Relaxed structures: Im-3m K(110) on Pm-3m NdCd(100)

5 cells of K(110) on 7 of NdCd(100), with [001] along [011]; the film is strained by +1.9% and +0.9% in the plane and −1.0% along its normal. The learned potential PET-MAD placed the film on the substrate, for up to three pairs of terminations. DFT then relaxed up to 6 Å on each side of the interface, with the rest of the substrate held and the rest of the film rigid, and the same atoms of each slab alone.

The interface (Cd28K20Nd28), relaxed in r2SCAN+rVV10:
76
Lattice="3.8227 3.8227 0 -15.2907 11.4681 0 0 0 40.96" pbc="T T F"
Nd -3.824 3.816 6.753
Nd -0.001 3.816 6.753
Nd -7.646 7.638 6.753
Nd -3.824 7.638 6.753
Nd -11.469 11.461 6.753
Nd -7.646 11.461 6.753
Nd -11.469 15.284 6.753
Cd -1.911 1.907 8.59
Cd -5.733 5.729 8.59
Cd -1.911 5.729 8.59
Cd -9.556 9.552 8.59
Cd -5.733 9.552 8.59
Cd -13.379 13.375 8.59
Cd -9.556 13.375 8.59
Nd -3.824 3.823 10.673
Nd -0.001 3.823 10.673
Nd 3.821 3.823 10.673
Nd -7.647 7.646 10.673
Nd -3.824 7.646 10.673
Nd -11.469 11.468 10.673
Nd -7.647 11.468 10.673
Cd -1.911 1.911 12.678
Cd 1.911 1.911 12.678
Cd -5.734 5.734 12.678
Cd -1.911 5.734 12.678
Cd -9.557 9.557 12.678
Cd -5.734 9.557 12.678
Cd -9.557 13.379 12.678
Nd 0 0 14.589
Nd -3.823 3.823 14.589
Nd 0 3.823 14.589
Nd -7.645 7.645 14.589
Nd -3.823 7.645 14.589
Nd -11.468 11.468 14.589
Nd -7.645 11.468 14.589
Cd -1.968 1.862 16.484
Cd -5.755 5.762 16.527
Cd -1.904 5.767 16.496
Cd -9.537 9.574 16.539
Cd -5.727 9.566 16.54
Cd -13.325 13.386 16.497
Cd -9.546 13.352 16.531
Nd -0.061 3.746 18.365
Nd -3.817 3.852 18.445
Nd -15.253 11.491 18.448
Nd -7.641 7.68 18.535
Nd -3.808 7.659 18.483
Nd -11.457 11.47 18.493
Nd -7.607 11.48 18.535
Cd -2.066 1.776 20.205
Cd 1.908 2.051 20.196
Cd -1.776 5.683 20.185
Cd -5.696 5.736 20.308
Cd -9.586 13.404 20.318
Cd -5.655 9.527 20.393
Cd -9.564 9.642 20.4
K -0.249 3.55 22.66
K -3.264 7.228 22.776
K -7.472 7.581 22.826
K -7.685 11.626 22.82
K -11.889 11.995 22.809
K -4.115 4.565 26.596
K -14.121 10.761 26.697
K -4.952 9.198 26.841
K -9.551 9.977 26.838
K 0.528 3.877 26.994
K -1.454 1.948 30.578
K -2.218 6.536 30.578
K -6.805 7.3 30.578
K -7.57 11.887 30.578
K -12.157 12.652 30.578
K 0.459 3.858 34.285
K -4.128 4.623 34.285
K -4.893 9.21 34.285
K -9.48 9.975 34.285
K -14.067 10.739 34.285

The strained slab of Im-3m K(110) alone (K20), relaxed in r2SCAN+rVV10:
20
Lattice="3.8227 3.8227 0 -15.2907 11.4681 0 0 0 25.6" pbc="T T F"
K -11.947 12.5 7.244
K -1.253 1.797 7.272
K -2.013 6.386 7.268
K -6.587 7.14 7.258
K -7.355 11.732 7.286
K -4.127 4.66 10.949
K 0.466 3.916 10.96
K -4.894 9.254 10.957
K -9.477 10.015 10.985
K -14.072 10.787 10.954
K -1.454 1.982 14.65
K -2.219 6.569 14.65
K -6.806 7.334 14.65
K -7.571 11.921 14.65
K -12.158 12.686 14.65
K 0.458 3.892 18.356
K -4.129 4.657 18.356
K -4.893 9.244 18.356
K -9.481 10.008 18.356
K -14.068 10.773 18.356

The interface (Cd28K20Nd28), relaxed in r2SCAN+rVV10:
76
Lattice="3.8227 3.8227 0 -15.2907 11.4681 0 0 0 43.2" pbc="T T F"
Cd -1.906 1.904 7.357
Cd -5.729 5.727 7.357
Cd -1.906 5.727 7.357
Cd -9.551 9.55 7.357
Cd -5.729 9.55 7.357
Cd -13.374 13.372 7.357
Cd -9.551 13.372 7.357
Nd -3.82 3.816 9.266
Nd 0.003 3.816 9.266
Nd -7.642 7.639 9.266
Nd -3.82 7.639 9.266
Nd -11.465 11.461 9.266
Nd -7.642 11.461 9.266
Nd -11.465 15.284 9.266
Cd -1.905 1.912 11.293
Cd -5.728 5.735 11.293
Cd -1.905 5.735 11.293
Cd -9.55 9.557 11.293
Cd -5.728 9.557 11.293
Cd -13.373 13.38 11.293
Cd -9.55 13.38 11.293
Nd 0 0 13.319
Nd -3.823 3.823 13.319
Nd 0 3.823 13.319
Nd -7.645 7.645 13.319
Nd -3.823 7.645 13.319
Nd -11.468 11.468 13.319
Nd -7.645 11.468 13.319
Cd -1.911 1.911 15.23
Cd 1.911 1.911 15.23
Cd -5.734 5.734 15.23
Cd -1.911 5.734 15.23
Cd -9.557 9.557 15.23
Cd -5.734 9.557 15.23
Cd -9.557 13.379 15.23
Nd -3.785 3.784 17.123
Nd -3.797 7.62 17.08
Nd -7.652 7.653 17.063
Nd -11.502 11.503 17.141
Nd -7.681 11.504 17.097
Nd -0.007 0.007 17.176
Nd 0.017 3.804 17.165
Cd -5.714 5.715 18.945
Cd -5.741 9.566 18.887
Cd -9.572 9.574 18.996
Cd -1.918 5.739 19.073
Cd -9.546 13.369 19.12
Cd -1.917 1.914 19.163
Cd 1.91 1.911 19.179
Nd -7.623 7.627 20.686
Nd -3.9 7.725 20.757
Nd -7.554 11.379 20.814
Nd -3.898 3.897 20.872
Nd -0.038 3.858 20.936
Nd -11.411 11.41 20.903
Nd -11.454 15.275 20.95
K -2.298 2.286 24.481
K -3.006 6.805 24.548
K -8.817 12.627 24.506
K -13.238 13.228 24.473
K -7.908 7.878 24.587
K -0.57 4.369 28.378
K -5.167 5.138 28.392
K -5.93 9.724 28.421
K -10.515 10.492 28.373
K -11.279 15.079 28.38
K -2.489 2.461 32.2
K -3.253 7.048 32.2
K -7.841 7.813 32.2
K -8.605 12.4 32.2
K -13.192 13.165 32.2
K -0.576 4.371 35.907
K -5.163 5.136 35.907
K -5.928 9.723 35.907
K -10.515 10.487 35.907
K -11.28 15.075 35.907
